Relaxed structures from a DFT study of Mn on Ga's site at the threading mixed (a+c) dislocation in GaN (P63mc)

They can include metastable forms and reference structures, such as a clean host or a free molecule. Learned potentials proposed many of the starting structures, and made any amorphous part.

The defect in the dipole's cell (Ga335MnN336, net moment 4 μB), relaxed in r2SCAN:
672
Lattice="19.2073 -19.3712 2.4399 18.9034 19.3712 -3.2153 0 0 10.3674" pbc="T T T"
N 16.952 11.995 -1.869
N 21.708 9.214 -1.777
N 20.168 11.984 -1.761
N 23.335 11.996 -1.798
N 15.474 14.844 -1.819
N 18.724 14.768 -1.665
Ga 13.678 10.164 -1.55
N 21.919 14.762 -1.642
Ga 28.038 7.451 -1.515
N 17.446 17.569 -1.454
Ga 26.448 10.164 -1.377
N 20.626 17.534 -1.439
Ga 16.892 10.119 -1.276
Ga 15.337 12.949 -1.321
Ga 24.909 7.427 -1.203
Ga 20.113 10.133 -1.15
Ga 23.297 10.16 -1.182
Ga 24.936 12.916 -1.19
Ga 26.617 4.721 -1.127
Ga 18.547 7.35 -1.139
Ga 21.756 7.388 -1.084
Ga 18.571 12.899 -1.133
Ga 21.772 12.907 -1.094
Ga 17.148 15.697 -1.009
Ga 20.338 4.611 -0.906
Ga 23.512 4.646 -0.931
Ga 20.356 15.671 -0.945
Ga 28.612 2.096 -0.776
Ga 25.476 1.91 -0.678
Ga 19.078 18.449 -0.723
Ga 35.342 0.972 -0.646
Ga 32.216 1.26 -0.623
Ga 19.149 1.82 -0.615
Ga 22.312 1.863 -0.619
Mn 30.322 -0.485 -0.442
N 32.564 4.782 -0.398
Ga 21.069 -0.929 -0.283
Ga 24.236 -0.891 -0.303
Ga 27.388 -0.812 -0.295
N 7.08 4.639 -0.282
Ga 12.853 0.535 -0.125
Ga 34.168 3.786 -0.134
N 10.353 4.573 -0.112
N 8.861 7.395 -0.061
Ga 26.226 -3.635 0.045
Ga 9.883 0.838 0.029
Ga 3.568 0.917 0.044
Ga 6.732 0.91 0.035
N 31.321 -4.397 0.132
N 10.523 10.206 0.103
N 12.119 7.323 0.221
Ga 16.796 -3.802 0.319
Ga 29.506 -3.561 0.277
Ga 5.444 3.693 0.259
Ga 8.654 3.662 0.33
N 29.542 4.808 0.253
Ga 28.025 -6.382 0.37
N 13.715 4.407 0.404
N 27.976 7.474 0.426
N 13.72 10.181 0.423
Ga 7.21 6.467 0.454
Ga 11.927 3.574 0.558
Ga 10.428 6.411 0.641
N 15.328 7.283 0.593
N 26.403 10.185 0.567
N 15.371 12.969 0.647
Ga 31.278 -6.294 0.733
N 12.204 -4.772 0.721
Ga 31.175 4.061 0.664
N 24.887 7.421 0.743
N 16.915 10.123 0.689
Ga 15.399 -6.589 0.83
N 26.585 4.695 0.815
N 18.564 7.33 0.825
N 20.113 10.135 0.807
N 23.275 10.168 0.768
N 18.57 12.917 0.827
N 24.892 12.947 0.758
N 10.642 -7.436 0.877
N 17.132 4.503 0.933
Ga 29.604 6.609 0.871
N 21.758 7.375 0.87
Ga 12.081 9.205 0.869
N 21.747 12.928 0.86
N 33.458 -1.654 0.974
N 23.523 4.621 1.02
Ga 13.673 6.287 1.018
N 17.128 15.725 0.952
N 20.321 15.703 1.012
N 20.365 4.579 1.054
Ga 28.015 9.276 1.053
Ga 13.691 12.058 1.073
N 7.548 -7.386 1.23
Ga 13.847 -4.066 1.183
Ga 33.113 -3.538 1.228
N 28.645 2.019 1.171
Ga 15.275 9.174 1.189
N 19.038 18.491 1.231
Ga 12.275 -6.585 1.328
N 9.224 -4.666 1.261
N 35.359 1.025 1.313
N 32.236 1.323 1.323
N 19.175 1.776 1.345
N 22.341 1.831 1.338
N 25.504 1.872 1.281
Ga 26.498 6.538 1.311
Ga 24.875 9.252 1.338
Ga 16.93 11.982 1.347
N 16.018 1.631 1.358
Ga 28.182 3.845 1.402
Ga 16.951 6.399 1.407
Ga 18.508 9.199 1.403
Ga 23.337 11.994 1.436
Ga 15.442 14.801 1.392
Ga 10.69 -9.24 1.491
N 6.157 -4.607 1.489
N 30.224 -0.521 1.451
Ga 23.369 6.48 1.521
Ga 21.714 9.226 1.453
Ga 20.154 11.977 1.465
N 11.203 -1.987 1.561
N 27.369 -0.856 1.648
Ga 15.614 3.504 1.595
Ga 20.189 6.45 1.552
Ga 18.698 14.745 1.556
Ga 21.899 14.747 1.587
N 8.057 -1.851 1.679
N 14.768 -1.368 1.707
N 17.91 -1.062 1.729
N 21.089 -0.969 1.674
N 24.25 -0.928 1.652
Ga 35.127 -0.859 1.721
Ga 25.136 3.732 1.69
Ga 9.162 -6.504 1.773
Ga 10.83 -3.824 1.845
N 4.894 -1.833 1.753
N 12.836 0.566 1.805
Ga 18.815 3.649 1.751
Ga 21.999 3.696 1.777
N 34.138 3.861 1.799
Ga 17.422 17.534 1.767
Ga 20.598 17.511 1.788
Ga 32.078 -0.585 1.856
N 19.88 -3.754 2.027
N 23.04 -3.714 1.958
N 26.251 -3.674 2.008
N 3.593 0.941 1.999
N 6.757 0.938 1.99
N 9.898 0.88 1.981
Ga 27.166 1.037 2.009
Ga 30.37 1.551 2.04
N 23.07 -14.726 2.119
Ga 7.764 -3.71 2.128
Ga 17.677 0.825 2.111
Ga 20.814 0.907 2.089
Ga 23.978 0.949 2.061
Ga 33.854 2.005 2.111
N 19.9 -14.722 2.184
N 21.626 -6.489 2.195
N 24.82 -6.46 2.181
Ga 4.627 -3.692 2.247
N 29.526 -3.566 2.225
N 5.469 3.718 2.217
N 21.63 -11.981 2.268
N 24.828 -11.97 2.252
N 23.271 -9.226 2.264
N 26.488 -9.199 2.325
N 28.059 -6.401 2.336
N 16.775 -3.886 2.256
Ga 14.658 0.573 2.253
N 8.685 3.697 2.292
N 16.783 -14.655 2.372
N 18.474 -11.969 2.426
N 20.094 -9.248 2.359
N 18.476 -6.541 2.374
Ga 19.562 -1.887 2.447
Ga 22.723 -1.842 2.398
Ga 25.88 -1.792 2.406
Ga 29.027 -1.677 2.401
Ga 12.882 -1.404 2.406
Ga 9.706 -1.005 2.382
Ga 6.519 -0.932 2.446
N 7.233 6.487 2.414
Ga 19.608 -18.454 2.514
Ga 16.397 -2.039 2.536
Ga 3.344 -0.925 2.481
N 11.96 3.594 2.516
N 31.051 3.739 2.491
N 16.936 -9.258 2.615
N 10.464 6.429 2.608
Ga 21.475 -15.686 2.717
N 15.332 -11.938 2.742
N 31.338 -6.292 2.71
Ga 21.498 -4.625 2.698
Ga 24.676 -4.586 2.681
Ga 11.565 1.697 2.714
Ga 2.044 1.845 2.725
Ga 5.212 1.848 2.706
Ga 8.385 1.816 2.722
Ga 18.336 -15.677 2.827
N 15.341 -6.562 2.769
Ga 27.933 -4.503 2.818
Ga 32.661 4.671 2.842
N 29.542 6.538 2.809
N 12.116 9.198 2.841
Ga 20.062 -12.92 2.936
Ga 23.223 -12.909 2.851
Ga 21.698 -10.155 2.938
Ga 24.876 -10.127 2.914
Ga 23.241 -7.373 2.85
Ga 26.445 -7.329 2.91
Ga 18.392 -4.686 2.861
Ga 7.099 4.612 2.94
Ga 28.085 -10.115 3.04
N 13.786 -9.24 3.004
Ga 20.091 -7.412 2.953
N 13.728 -3.783 3
N 13.735 6.297 2.997
N 27.967 9.243 2.995
N 13.714 12.069 3.047
Ga 18.552 -10.164 3.115
Ga 29.68 -7.274 3.147
Ga 10.359 4.53 3.1
Ga 16.937 -12.886 3.168
N 12.2 -11.893 3.188
Ga 16.969 -7.443 3.233
N 33.106 -3.532 3.187
Ga 8.851 7.379 3.155
N 15.305 9.172 3.162
N 12.213 -6.529 3.268
Ga 15.319 -4.724 3.328
N 28.086 3.742 3.343
N 26.443 6.49 3.255
N 24.848 9.234 3.284
Ga 10.489 10.195 3.315
N 16.951 11.995 3.314
Ga 15.411 -10.146 3.44
N 10.634 -9.206 3.433
Ga 31.343 -4.416 3.356
N 16.977 6.378 3.373
Ga 12.08 7.299 3.431
N 18.522 9.195 3.365
N 21.708 9.214 3.407
N 20.167 11.984 3.423
N 23.335 11.996 3.386
N 15.473 14.845 3.365
N 15.542 3.517 3.53
Ga 29.69 4.743 3.492
N 20.178 6.425 3.509
N 23.335 6.447 3.472
N 18.725 14.768 3.518
N 21.92 14.762 3.542
Ga 13.825 -12.806 3.58
N 25.068 3.677 3.637
Ga 13.759 4.418 3.642
Ga 13.676 10.167 3.633
Ga 13.839 -7.446 3.665
N 9.103 -6.463 3.717
N 35.099 -0.816 3.674
N 18.77 3.618 3.709
N 21.948 3.652 3.731
Ga 28.039 7.449 3.669
N 20.628 17.534 3.744
N 17.452 17.57 3.727
N 10.735 -3.741 3.78
N 32.059 -0.571 3.795
Ga 15.295 7.291 3.803
Ga 26.448 10.163 3.807
Ga 12.264 -10.107 3.86
Ga 16.891 10.12 3.907
Ga 15.336 12.951 3.863
Ga 12.35 -4.729 3.967
N 20.759 0.858 4.043
N 23.913 0.894 4.018
N 27.092 0.973 3.971
N 30.29 1.372 3.97
Ga 18.546 7.35 4.045
Ga 24.91 7.427 3.981
Ga 20.113 10.133 4.033
Ga 23.297 10.16 4.001
Ga 24.936 12.915 3.993
Ga 10.707 -7.417 4.121
N 7.699 -3.661 4.074
N 17.627 0.785 4.061
N 33.844 2.092 4.057
Ga 17.085 4.554 4.146
Ga 26.615 4.72 4.059
Ga 21.756 7.388 4.1
Ga 18.571 12.899 4.051
Ga 21.772 12.907 4.09
N 4.577 -3.654 4.199
Ga 33.452 -1.728 4.191
N 14.621 0.546 4.186
Ga 17.15 15.699 4.173
Ga 20.357 15.671 4.239
N 28.973 -1.759 4.348
N 12.828 -1.33 4.342
N 9.647 -0.954 4.342
Ga 20.337 4.612 4.277
Ga 23.51 4.647 4.253
N 19.512 -1.941 4.402
N 22.674 -1.893 4.353
N 25.841 -1.846 4.362
N 3.294 -0.884 4.436
N 6.462 -0.886 4.402
Ga 28.589 2.097 4.405
N 19.63 -18.423 4.47
Ga 7.574 -7.385 4.47
Ga 9.253 -4.691 4.505
N 16.395 -2.116 4.487
Ga 35.335 0.972 4.54
Ga 32.203 1.269 4.546
Ga 25.465 1.912 4.507
Ga 19.081 18.45 4.46
N 24.648 -4.619 4.641
Ga 15.992 1.708 4.58
Ga 19.147 1.82 4.569
Ga 22.307 1.864 4.565
N 21.493 -15.662 4.671
N 21.449 -4.665 4.65
Ga 6.15 -4.623 4.725
Ga 30.303 -0.492 4.71
N 11.502 1.779 4.672
N 1.996 1.886 4.679
N 5.168 1.889 4.661
N 8.346 1.863 4.679
N 18.34 -15.644 4.777
N 23.233 -12.892 4.805
N 23.222 -7.387 4.805
N 18.318 -4.743 4.806
N 27.924 -4.545 4.788
Ga 11.151 -2.074 4.794
N 32.563 4.782 4.778
N 20.055 -12.903 4.886
N 21.684 -10.152 4.889
N 24.882 -10.123 4.872
N 20.047 -7.431 4.9
N 26.45 -7.342 4.873
Ga 8.026 -1.885 4.905
Ga 14.739 -1.286 4.945
Ga 21.065 -0.929 4.901
Ga 24.225 -0.89 4.883
Ga 27.365 -0.808 4.887
N 7.079 4.64 4.902
N 28.11 -10.113 5.006
Ga 4.864 -1.855 4.981
Ga 17.889 -1 4.951
Ga 34.165 3.784 5.049
N 16.908 -12.864 5.11
N 18.518 -10.163 5.059
N 29.715 -7.288 5.12
Ga 12.853 0.536 5.059
N 10.353 4.574 5.071
N 8.862 7.396 5.123
Ga 18.093 -17.509 5.23
N 16.902 -7.473 5.176
Ga 23.015 -3.68 5.185
Ga 26.217 -3.634 5.228
Ga 9.883 0.839 5.212
Ga 3.567 0.917 5.228
Ga 6.732 0.91 5.219
Ga 23.105 -14.753 5.348
N 15.205 -4.814 5.265
N 31.303 -4.384 5.31
Ga 19.866 -3.714 5.26
N 10.523 10.209 5.287
Ga 19.951 -14.758 5.418
N 15.356 -10.164 5.381
Ga 21.626 -6.464 5.427
Ga 24.803 -6.433 5.408
Ga 5.443 3.694 5.443
N 29.544 4.804 5.43
N 12.118 7.324 5.405
N 13.756 -12.852 5.52
Ga 21.66 -11.993 5.5
Ga 24.839 -11.979 5.478
Ga 23.277 -9.217 5.494
Ga 26.475 -9.192 5.547
Ga 16.796 -3.802 5.503
Ga 29.487 -3.541 5.451
Ga 8.654 3.662 5.513
Ga 16.853 -14.711 5.613
Ga 20.12 -9.241 5.596
N 13.766 -7.481 5.605
Ga 18.497 -6.513 5.614
Ga 28.025 -6.378 5.555
N 13.714 4.408 5.587
Ga 7.21 6.468 5.637
N 27.976 7.473 5.609
N 13.72 10.181 5.606
Ga 18.524 -11.989 5.665
Ga 11.927 3.574 5.741
N 12.201 -10.138 5.8
Ga 10.428 6.412 5.824
N 15.328 7.283 5.776
N 26.403 10.185 5.751
N 15.372 12.97 5.831
Ga 16.983 -9.271 5.856
Ga 31.273 -6.285 5.914
N 12.203 -4.773 5.905
Ga 31.184 4.089 5.864
N 24.888 7.42 5.927
N 16.915 10.123 5.873
N 24.892 12.946 5.942
Ga 15.395 -11.979 5.982
Ga 15.399 -6.59 6.014
N 26.589 4.693 6
N 18.565 7.33 6.008
N 20.113 10.134 5.99
N 23.275 10.168 5.951
N 18.57 12.916 6.011
N 21.747 12.928 6.043
N 10.642 -7.437 6.061
N 17.132 4.502 6.116
Ga 29.602 6.606 6.055
N 21.758 7.374 6.054
Ga 12.081 9.205 6.052
N 17.131 15.725 6.134
Ga 13.842 -9.272 6.248
N 33.482 -1.653 6.151
N 20.366 4.579 6.238
N 23.525 4.62 6.204
Ga 13.672 6.287 6.202
Ga 28.015 9.276 6.237
N 20.322 15.702 6.195
Ga 13.693 12.058 6.256
Ga 12.27 -11.936 6.432
N 7.548 -7.387 6.413
N 9.225 -4.666 6.445
Ga 13.846 -4.067 6.366
Ga 33.119 -3.53 6.416
N 28.658 2.017 6.353
Ga 15.275 9.174 6.373
N 19.043 18.491 6.415
Ga 12.275 -6.586 6.512
N 35.359 1.028 6.499
N 32.244 1.368 6.479
N 16.018 1.631 6.542
N 19.176 1.776 6.529
N 22.343 1.83 6.522
N 25.509 1.871 6.466
Ga 26.499 6.537 6.495
Ga 24.876 9.252 6.521
Ga 16.931 11.982 6.531
N 30.301 -0.497 6.635
Ga 28.189 3.842 6.588
Ga 16.952 6.399 6.591
Ga 18.508 9.199 6.587
Ga 21.714 9.225 6.637
Ga 20.155 11.977 6.648
Ga 23.337 11.993 6.619
Ga 15.446 14.802 6.577
Ga 10.69 -9.241 6.675
N 6.158 -4.607 6.673
N 11.204 -1.987 6.745
Ga 20.189 6.45 6.736
Ga 23.37 6.479 6.705
Ga 18.7 14.744 6.74
N 24.259 -0.927 6.838
N 27.401 -0.856 6.842
Ga 15.616 3.503 6.78
Ga 21.9 14.746 6.771
N 8.058 -1.851 6.862
N 4.894 -1.833 6.937
N 14.769 -1.368 6.891
N 17.911 -1.062 6.913
N 21.092 -0.969 6.858
Ga 35.14 -0.857 6.911
Ga 18.816 3.649 6.935
Ga 25.139 3.732 6.874
Ga 9.162 -6.505 6.957
Ga 10.83 -3.825 7.028
Ga 32.133 -0.554 7.031
N 12.837 0.566 6.989
Ga 22.001 3.696 6.961
N 34.143 3.872 6.983
Ga 17.429 17.532 6.955
Ga 20.6 17.511 6.972
N 23.041 -3.714 7.141
N 18.045 -17.459 7.184
N 19.88 -3.754 7.211
N 26.25 -3.673 7.189
N 3.594 0.941 7.183
N 6.757 0.938 7.173
N 9.898 0.88 7.164
Ga 23.983 0.949 7.246
Ga 27.177 1.038 7.193
Ga 30.392 1.537 7.231
N 23.069 -14.726 7.303
Ga 7.765 -3.71 7.312
Ga 17.678 0.825 7.295
Ga 20.816 0.907 7.273
Ga 33.856 2.017 7.297
N 19.899 -14.722 7.367
N 24.829 -11.969 7.436
N 23.271 -9.225 7.448
N 21.627 -6.489 7.378
N 24.821 -6.459 7.366
N 16.775 -3.886 7.44
Ga 4.627 -3.692 7.431
N 29.517 -3.54 7.405
Ga 14.658 0.573 7.437
N 5.469 3.718 7.401
N 21.63 -11.981 7.451
N 20.094 -9.248 7.543
N 26.489 -9.196 7.509
N 28.062 -6.393 7.52
N 8.685 3.697 7.476
N 16.781 -14.657 7.556
N 18.474 -11.969 7.609
N 18.476 -6.541 7.557
Ga 19.564 -1.887 7.631
Ga 22.729 -1.841 7.582
Ga 25.899 -1.79 7.588
Ga 29.098 -1.642 7.587
Ga 12.883 -1.405 7.59
Ga 9.706 -1.006 7.566
Ga 6.519 -0.932 7.629
N 7.233 6.487 7.598
Ga 19.606 -18.454 7.698
Ga 16.397 -2.039 7.72
Ga 3.345 -0.925 7.665
N 11.96 3.594 7.699
N 31.059 3.777 7.676
N 16.936 -9.258 7.798
N 10.464 6.429 7.791
Ga 21.475 -15.686 7.901
N 15.332 -11.937 7.924
N 31.339 -6.287 7.893
Ga 21.498 -4.624 7.881
Ga 24.677 -4.583 7.865
Ga 11.565 1.697 7.897
Ga 2.045 1.845 7.909
Ga 5.212 1.848 7.89
Ga 8.386 1.815 7.906
Ga 18.335 -15.678 8.01
Ga 23.223 -12.909 8.034
Ga 23.241 -7.372 8.034
N 15.34 -6.562 7.952
Ga 18.393 -4.686 8.045
Ga 27.935 -4.492 8.002
Ga 32.669 4.684 8.033
N 29.54 6.543 7.993
N 12.117 9.197 8.025
Ga 20.062 -12.92 8.12
Ga 21.698 -10.155 8.122
Ga 24.876 -10.126 8.098
Ga 20.091 -7.412 8.136
Ga 26.447 -7.325 8.093
Ga 7.099 4.612 8.123
Ga 28.086 -10.113 8.224
N 13.785 -9.241 8.188
N 13.728 -3.783 8.184
N 13.735 6.297 8.18
N 27.967 9.245 8.178
N 13.718 12.065 8.23
Ga 18.552 -10.164 8.298
Ga 29.681 -7.271 8.33
Ga 10.36 4.53 8.284
Ga 8.851 7.378 8.339
N 15.306 9.171 8.345
Ga 16.937 -12.886 8.351
N 12.2 -11.894 8.372
Ga 16.969 -7.442 8.416
N 33.112 -3.528 8.372
N 26.443 6.491 8.439
N 12.213 -6.529 8.452
Ga 15.319 -4.723 8.511
Ga 31.359 -4.417 8.547
N 28.088 3.745 8.527
N 18.522 9.194 8.549
N 24.848 9.234 8.468
Ga 10.49 10.193 8.499
Ga 15.412 -10.145 8.623
N 10.634 -9.207 8.616
N 16.978 6.377 8.557
Ga 12.08 7.298 8.615
N 15.543 3.517 8.715
Ga 29.691 4.747 8.679
N 20.179 6.425 8.693
N 23.336 6.446 8.656
Ga 13.828 -12.804 8.763
Ga 13.839 -7.447 8.849
N 25.071 3.675 8.821
Ga 13.759 4.418 8.826
N 9.103 -6.464 8.9
N 35.112 -0.817 8.864
N 32.093 -0.546 8.941
N 18.771 3.618 8.893
N 21.949 3.652 8.915
Ga 12.263 -10.108 9.044
N 10.735 -3.741 8.964
Ga 15.295 7.29 8.987
Ga 12.35 -4.729 9.15
N 17.629 0.785 9.244
N 20.763 0.858 9.226
N 23.921 0.894 9.202
N 27.112 0.97 9.155
N 30.343 1.46 9.174
N 33.849 2.094 9.248
Ga 10.707 -7.417 9.305
N 7.699 -3.661 9.258
Ga 17.086 4.554 9.33
N 4.577 -3.654 9.383
Ga 33.452 -1.72 9.372
N 14.622 0.546 9.37
N 22.681 -1.892 9.536
N 25.859 -1.846 9.543
N 12.829 -1.33 9.526
N 9.648 -0.954 9.525
N 19.515 -1.941 9.586
N 29.032 -1.789 9.593
N 3.296 -0.884 9.62
N 6.463 -0.886 9.585
N 19.631 -18.422 9.654
Ga 7.574 -7.385 9.654
Ga 9.253 -4.692 9.688
N 16.396 -2.116 9.671
N 21.451 -4.663 9.834
N 24.652 -4.617 9.826
Ga 15.993 1.708 9.764
N 5.169 1.889 9.845
N 21.494 -15.662 9.855
Ga 6.15 -4.623 9.908
N 11.503 1.779 9.856
N 1.998 1.887 9.862
N 8.346 1.863 9.863
N 18.342 -15.642 9.96
N 23.233 -12.892 9.989
N 23.223 -7.387 9.989
N 18.319 -4.742 9.99
N 27.93 -4.551 9.973
Ga 11.151 -2.074 9.978
N 20.056 -12.902 10.069
N 21.685 -10.151 10.073
N 24.882 -10.123 10.056
N 20.049 -7.43 10.084
N 26.45 -7.344 10.056
Ga 8.026 -1.885 10.089
Ga 14.74 -1.286 10.128
Ga 17.891 -1 10.135
N 18.519 -10.161 10.243
N 28.11 -10.114 10.19
Ga 4.865 -1.855 10.165
N 16.91 -12.859 10.293
N 29.717 -7.29 10.304
Ga 18.095 -17.507 10.414
N 16.903 -7.471 10.359
N 15.205 -4.813 10.449
Ga 19.867 -3.713 10.444
Ga 23.018 -3.679 10.369
Ga 23.105 -14.753 10.532
Ga 19.953 -14.757 10.602
N 15.358 -10.16 10.565
Ga 21.627 -6.463 10.61
Ga 24.805 -6.432 10.591
N 13.762 -12.842 10.703
Ga 21.661 -11.992 10.684
Ga 24.839 -11.979 10.662
Ga 23.277 -9.216 10.677
Ga 26.475 -9.193 10.731
Ga 16.858 -14.706 10.797
Ga 18.526 -11.987 10.848
Ga 20.121 -9.24 10.779
N 13.766 -7.479 10.789
Ga 18.498 -6.512 10.798
N 12.202 -10.135 10.983
Ga 16.985 -9.269 11.04
Ga 15.399 -11.974 11.167
Ga 13.843 -9.271 11.431
Ga 12.27 -11.933 11.614
N 18.049 -17.457 12.367
